Relaxed surfaces of NbPS (Immm)

Miller indices refer to the conventional cell with roughly a = 3.5 Å, b = 11.9 Å, c = 4.7 Å. A slab's termination, or an adsorbate's site, needn't be the most stable one. Unless it was free, the lattice is the bulk crystal's, which may come from another functional.

A (011) slab (4 Nb, 4 P and 4 S atoms), relaxed in RPBE:
12
Lattice="3.4964 0 0 1.7482 6.471 0 0 0 21.7355" pbc="T T F"
S 1.748 3.123 7.28
P 3.496 6.137 7.424
Nb 3.496 1.482 8.188
Nb 1.748 5.046 9.151
P 1.748 0.423 9.781
S 3.496 3.279 9.959
S 1.748 4.939 11.776
P 1.748 1.324 11.954
Nb 3.496 3.172 12.584
Nb 3.496 0.265 13.547
P 1.748 2.081 14.311
S 3.496 5.095 14.456

A (011) slab with H added as an adsorbate (1 H, 8 Nb, 8 P and 8 S atoms), relaxed in RPBE with the first 12 atoms held:
25
Lattice="1.7482 6.471 0 -6.9927 0 0 0 0 21.7355" pbc="T T F"
S -5.245 3.123 6.03
S -1.748 3.123 6.03
P -3.496 6.137 6.174
P 0 6.137 6.174
Nb -3.496 1.482 6.938
Nb 0 1.482 6.938
Nb -5.245 5.046 7.901
Nb -1.748 5.046 7.901
P -5.245 0.423 8.531
P -1.748 0.423 8.531
S -3.496 3.279 8.709
S 0 3.279 8.709
S -5.243 4.918 10.542
S -1.749 4.952 10.514
P -5.246 1.332 10.648
P -1.748 1.32 10.676
Nb -3.436 3.198 11.367
Nb -0.059 3.18 11.369
Nb -3.441 0.309 12.284
Nb -0.056 0.3 12.284
P -5.244 2.116 13.038
P -1.748 2.092 13.116
S -0.013 5.11 13.202
S -3.485 5.15 13.185
H -5.239 2.599 14.388

A (011) slab with H added as an adsorbate (1 H, 8 Nb, 8 P and 8 S atoms), relaxed in RPBE with the first 12 atoms held:
25
Lattice="1.7482 6.471 0 -6.9927 0 0 0 0 21.7355" pbc="T T F"
S -5.245 3.123 6.03
S -1.748 3.123 6.03
P -3.496 6.137 6.174
P 0 6.137 6.174
Nb -3.496 1.482 6.938
Nb 0 1.482 6.938
Nb -5.245 5.046 7.901
Nb -1.748 5.046 7.901
P -5.245 0.423 8.531
P -1.748 0.423 8.531
S -3.496 3.279 8.709
S 0 3.279 8.709
S -1.731 4.967 10.537
P -1.733 1.344 10.626
S -5.259 4.927 10.572
P -5.258 1.315 10.732
Nb -3.446 3.141 11.321
Nb -0.055 3.196 11.348
Nb -3.369 0.354 12.264
Nb -0.13 0.361 12.277
P -5.235 2.076 13.041
P -1.755 2.176 13.08
S -3.497 5.142 13.114
S -0.011 5.16 13.273
H -3.456 4.822 14.431

A (011) slab with S added as an adsorbate (8 Nb, 8 P and 9 S atoms), relaxed in RPBE with the first 12 atoms held:
25
Lattice="1.7482 6.471 0 -6.9927 0 0 0 0 21.7355" pbc="T T F"
S -5.245 3.123 6.03
S -1.748 3.123 6.03
P -3.496 6.137 6.174
P 0 6.137 6.174
Nb -3.496 1.482 6.938
Nb 0 1.482 6.938
Nb -5.245 5.046 7.901
Nb -1.748 5.046 7.901
P -5.245 0.423 8.531
P -1.748 0.423 8.531
S -3.496 3.279 8.709
S 0 3.279 8.709
S -5.244 4.965 10.497
S -1.77 4.91 10.556
P -5.248 1.312 10.701
P -1.779 1.307 10.689
Nb -3.587 3.196 11.336
Nb 0.073 3.226 11.327
Nb -3.516 0.295 12.347
Nb 0.054 0.29 12.292
P -1.82 2.031 13.083
P -5.288 2.103 13.099
S 0.051 5.051 13.137
S -3.541 5.068 13.213
S -2.813 1.304 14.734

A (011) slab with S added as an adsorbate (8 Nb, 8 P and 9 S atoms), relaxed in RPBE with the first 12 atoms held:
25
Lattice="1.7482 6.471 0 -6.9927 0 0 0 0 21.7355" pbc="T T F"
S -5.245 3.123 6.03
S -1.748 3.123 6.03
P -3.496 6.137 6.174
P 0 6.137 6.174
Nb -3.496 1.482 6.938
Nb 0 1.482 6.938
Nb -5.245 5.046 7.901
Nb -1.748 5.046 7.901
P -5.245 0.423 8.531
P -1.748 0.423 8.531
S -3.496 3.279 8.709
S 0 3.279 8.709
S -5.229 4.93 10.542
S -1.732 4.962 10.513
P -1.724 1.297 10.662
P -5.239 1.342 10.753
Nb -0.019 3.196 11.31
Nb -3.451 3.216 11.362
Nb -3.46 0.276 12.291
Nb -0.08 0.293 12.36
P -5.199 2.107 13.062
P -1.702 2.055 13.061
S -0.039 5.013 13.178
S -3.479 5.116 13.198
S -0.815 1.399 14.776
